Relaxed structures: CsBe2I5

In CsBe2I5, every Be atom was replaced by Mg or Zn. Each began in the structure of CsBe2I5, and the atoms and the lattice relaxed within its symmetry.

CsBe2I5 (C2), relaxed in GAM (VASP):
{"group": "C2", "cell": {"a": 12.334, "b": 6.396, "c": 8.524, "beta": 97.02}, "sites": [["Be", "4c", 0.1649, 0.6742, 0.5883], ["Cs", "2a", 0, 0.0113, 0], ["I", "2b", 0, 0.8902, 0.5], ["I", "4c", 0.1622, 0.513, 0.8393], ["I", "4c", 0.1845, 0.4359, 0.3671]]}

CsBe2I5 (C2), relaxed in SCAN (GPAW):
{"group": "C2", "cell": {"a": 12.142, "b": 6.167, "c": 8.311, "beta": 98.85}, "sites": [["Be", "4c", 0.1651, 0.6794, 0.5877], ["Cs", "2a", 0, 0.9982, 0], ["I", "2b", 0, 0.9068, 0.5], ["I", "4c", 0.1642, 0.5011, 0.8386], ["I", "4c", 0.1802, 0.4409, 0.359]]}

CsBe2I5 (C2), relaxed in HSE12+SOC (our DFT code):
{"group": "C2", "cell": {"a": 12.113, "b": 6.275, "c": 8.463, "beta": 97.41}, "sites": [["Be", "4c", 0.165, 0.6768, 0.5866], ["Cs", "2a", 0, 0.0055, 0], ["I", "2b", 0, 0.8932, 0.5], ["I", "4c", 0.1626, 0.5116, 0.8352], ["I", "4c", 0.1832, 0.4362, 0.3683]]}

CsMg2I5 (C2), relaxed in PBEsol (our DFT code):
{"group": "C2", "cell": {"a": 13.199, "b": 6.043, "c": 8.815, "beta": 101.5}, "sites": [["Cs", "2a", 0, 0.9687, 0], ["I", "2b", 0, 0.9687, 0.5], ["I", "4c", 0.1558, 0.4712, 0.8611], ["I", "4c", 0.1684, 0.4541, 0.33], ["Mg", "4c", 0.1614, 0.6798, 0.5975]]}

CsMg2I5 (C2), relaxed in GAM (VASP):
{"group": "C2", "cell": {"a": 13.717, "b": 6.412, "c": 9.061, "beta": 98.83}, "sites": [["Cs", "2a", 0, 0.9949, 0], ["I", "2b", 0, 0.9394, 0.5], ["I", "4c", 0.1499, 0.4911, 0.8603], ["I", "4c", 0.1753, 0.4404, 0.3439], ["Mg", "4c", 0.1606, 0.6753, 0.5972]]}

CsMg2I5 (C2), relaxed in HSE06 (our DFT code):
{"group": "C2", "cell": {"a": 13.417, "b": 6.446, "c": 9.055, "beta": 97.24}, "sites": [["Cs", "2a", 0, 0.9976, 0], ["I", "2b", 0, 0.9331, 0.5], ["I", "4c", 0.1465, 0.4979, 0.8584], ["I", "4c", 0.1771, 0.4372, 0.3481], ["Mg", "4c", 0.16, 0.6734, 0.5953]]}

CsMg2I5 (C2), relaxed in HSE12+SOC (our DFT code):
{"group": "C2", "cell": {"a": 13.409, "b": 6.412, "c": 9.046, "beta": 97.59}, "sites": [["Cs", "2a", 0, 0.995, 0], ["I", "2b", 0, 0.9355, 0.5], ["I", "4c", 0.1472, 0.4958, 0.858], ["I", "4c", 0.1767, 0.4388, 0.347], ["Mg", "4c", 0.1601, 0.674, 0.5954]]}

CsZn2I5 (C2), relaxed in PBEsol (our DFT code):
{"group": "C2", "cell": {"a": 12.603, "b": 6.127, "c": 8.473, "beta": 101.41}, "sites": [["Cs", "2a", 0, 0.9709, 0], ["I", "2b", 0, 0.9511, 0.5], ["I", "4c", 0.1643, 0.4821, 0.8553], ["I", "4c", 0.1687, 0.4479, 0.3389], ["Zn", "4c", 0.1631, 0.6829, 0.5933]]}

CsZn2I5 (C2), relaxed in GAM (VASP):
{"group": "C2", "cell": {"a": 13.218, "b": 6.481, "c": 8.811, "beta": 99.06}, "sites": [["Cs", "2a", 0, 0.9937, 0], ["I", "2b", 0, 0.9309, 0.5], ["I", "4c", 0.1581, 0.4967, 0.8567], ["I", "4c", 0.1747, 0.4402, 0.3477], ["Zn", "4c", 0.1619, 0.6747, 0.5945]]}

CsZn2I5 (C2), relaxed in SCAN (GPAW):
{"group": "C2", "cell": {"a": 12.777, "b": 6.217, "c": 8.592, "beta": 101.18}, "sites": [["Cs", "2a", 0, 0.9762, 0], ["I", "2b", 0, 0.9441, 0.5], ["I", "4c", 0.1638, 0.4837, 0.8515], ["I", "4c", 0.1712, 0.4481, 0.3417], ["Zn", "4c", 0.1633, 0.6819, 0.5925]]}

CsZn2I5 (C2), relaxed in HSE12+SOC (our DFT code):
{"group": "C2", "cell": {"a": 12.835, "b": 6.436, "c": 8.764, "beta": 98.71}, "sites": [["Cs", "2a", 0, 0.9878, 0], ["I", "2b", 0, 0.926, 0.5], ["I", "4c", 0.1601, 0.4993, 0.8534], ["I", "4c", 0.175, 0.441, 0.3515], ["Zn", "4c", 0.1632, 0.6767, 0.593]]}
